Relaxed point defects in Mg3HgSe4 (P-43m)

Each is one defect in a periodic cell, named by the atoms that it adds and removes. Nearby atoms may have rearranged, and its site needn't be the most stable one. Unless it was free, the lattice is the bulk crystal's, which may come from another functional.

One Mg vacancy (Hg8Mg23Se32), relaxed in r2SCAN+rVV10:
63
Lattice="11.9589 0 0 0 11.9589 0 11.9589 11.9589 11.9589" pbc="T T T"
Hg 5.933 0.012 0.012
Mg 2.99 8.938 0.041
Mg 8.969 8.963 0.007
Mg 8.983 3.061 0.052
Hg 11.712 5.874 0.106
Mg 3.013 3.113 0.154
Se 7.552 1.497 1.497
Se 4.67 4.492 1.488
Se 1.541 7.428 1.496
Se 7.516 7.579 1.572
Se 10.436 10.374 1.624
Se 4.342 10.493 1.571
Se 10.438 4.311 1.669
Se 13.535 2.133 2.133
Mg 3.013 5.826 2.867
Mg 8.983 5.928 2.918
Mg 6.098 2.99 2.99
Mg 5.874 8.969 2.99
Mg 12.14 8.969 2.99
Mg 8.983 12.011 3.061
Mg 14.972 12.113 3.113
Se 13.535 3.847 3.847
Se 10.438 13.628 4.311
Se 16.301 7.445 4.408
Se 10.436 7.564 4.355
Se 7.516 10.359 4.407
Se 7.552 4.482 4.482
Se 13.5 10.51 4.484
Se 4.67 13.447 4.492
Mg 14.972 14.825 5.826
Mg 14.949 9 5.939
Hg 11.712 12.065 5.874
Mg 8.983 14.877 5.928
Hg 17.892 5.968 5.968
Mg 8.969 8.975 5.972
Hg 6.108 11.867 6.071
Hg 11.577 6.235 6.235
Se 13.5 13.455 7.428
Se 16.301 16.367 7.445
Se 7.525 7.494 7.494
Se 13.525 7.491 7.491
Se 10.428 10.396 7.542
Se 16.402 10.395 7.544
Se 19.475 13.531 7.579
Se 10.436 16.314 7.564
Mg 14.949 12 8.938
Mg 12.009 8.969 8.969
Mg 17.98 8.969 8.969
Mg 8.969 11.966 8.963
Mg 12.14 14.949 8.969
Mg 17.833 14.949 8.969
Mg 14.949 17.898 9
Mg 20.927 17.931 8.975
Se 13.525 10.447 10.447
Se 19.484 10.444 10.444
Se 10.436 13.583 10.374
Se 19.475 16.366 10.359
Se 10.428 19.501 10.396
Se 16.402 19.503 10.395
Se 16.301 13.53 10.493
Se 13.5 16.443 10.51
Hg 23.536 11.703 11.703
Hg 18.067 18.03 11.867

One interstitial Ag atom (AgHg8Mg24Se32), relaxed in r2SCAN+rVV10 with the lattice free:
65
Lattice="12.0103 0 0 0 12.0103 0 12.0103 12.0103 12.0103" pbc="T T T"
Mg 8.995 3.005 0.012
Mg 2.99 9.01 0.012
Se 7.543 1.547 1.535
Se 13.469 1.474 1.462
Se 4.52 4.536 1.462
Se 10.447 4.463 1.535
Se 13.542 7.558 1.535
Se 4.448 10.462 1.535
Se 7.562 7.577 1.567
Se 10.428 10.443 1.567
Mg 6.031 3.005 2.993
Mg 11.958 3.005 2.993
Ag 15 3.005 2.993
Mg 8.995 5.986 2.993
Mg 15 6.046 2.993
Mg 5.971 9.01 2.993
Mg 12.019 9.01 2.993
Mg 8.995 12.034 2.993
Mg 15 11.973 2.993
Se 10.428 7.577 4.419
Se 7.562 10.443 4.419
Se 7.543 4.463 4.451
Se 13.469 4.536 4.524
Se 16.458 7.558 4.451
Se 13.542 10.462 4.451
Se 16.531 13.484 4.524
Se 10.447 13.557 4.451
Hg 18.014 6.019 6.007
Mg 8.995 9.01 5.997
Mg 15 9.01 5.974
Hg 11.986 12.001 6.007
Mg 8.995 15.015 5.974
Mg 15 15.015 6.035
Hg 11.842 6.162 6.151
Hg 18.157 11.858 6.151
Se 13.542 13.557 7.546
Se 16.458 16.473 7.546
Se 13.574 7.577 7.565
Se 19.56 7.565 7.554
Se 16.426 10.443 7.565
Se 10.439 10.455 7.554
Se 19.572 13.589 7.565
Se 10.428 16.441 7.565
Mg 11.996 9.01 8.998
Mg 18.004 9.01 8.998
Mg 15 12.034 8.998
Mg 21.005 12.011 8.998
Mg 12.019 15.015 8.998
Mg 17.981 15.015 8.998
Mg 15 17.996 8.998
Mg 21.005 18.019 8.998
Se 13.574 10.443 10.431
Se 19.56 10.455 10.443
Se 22.438 13.589 10.431
Se 19.572 16.441 10.431
Se 16.426 19.587 10.431
Se 22.45 19.575 10.443
Se 16.458 13.557 10.45
Se 13.542 16.473 10.45
Hg 23.853 11.858 11.846
Hg 18.157 18.173 11.846
Hg 18.014 12.001 11.989
Mg 15 15.015 11.962
Hg 23.996 18.029 11.989
Mg 21.005 21.02 12
